Relaxed crystal structures

GdAg2In (Fm-3m), relaxed in PBE:
{"group": "Fm-3m", "cell": {"a": 7.064}, "sites": [["Gd", "4a", 0, 0, 0], ["Ag", "8c", 0.25, 0.25, 0.25], ["In", "4b", 0.5, 0.5, 0.5]]}

La2IrIn (Fm-3m), relaxed in PBE:
{"group": "Fm-3m", "cell": {"a": 7.549}, "sites": [["Ir", "4a", 0, 0, 0], ["La", "8c", 0.25, 0.25, 0.25], ["In", "4b", 0.5, 0.5, 0.5]]}

La2AgAl (Fm-3m), relaxed in PBE:
{"group": "Fm-3m", "cell": {"a": 7.679}, "sites": [["Ag", "4a", 0, 0, 0], ["La", "8c", 0.25, 0.25, 0.25], ["Al", "4b", 0.5, 0.5, 0.5]]}

La2AuIn (Fm-3m), relaxed in PBE:
{"group": "Fm-3m", "cell": {"a": 7.783}, "sites": [["In", "4a", 0, 0, 0], ["La", "8c", 0.25, 0.25, 0.25], ["Au", "4b", 0.5, 0.5, 0.5]]}

BaLaPt2 (Fm-3m), relaxed in PBE:
{"group": "Fm-3m", "cell": {"a": 7.471}, "sites": [["La", "4a", 0, 0, 0], ["Pt", "8c", 0.25, 0.25, 0.25], ["Ba", "4b", 0.5, 0.5, 0.5]]}
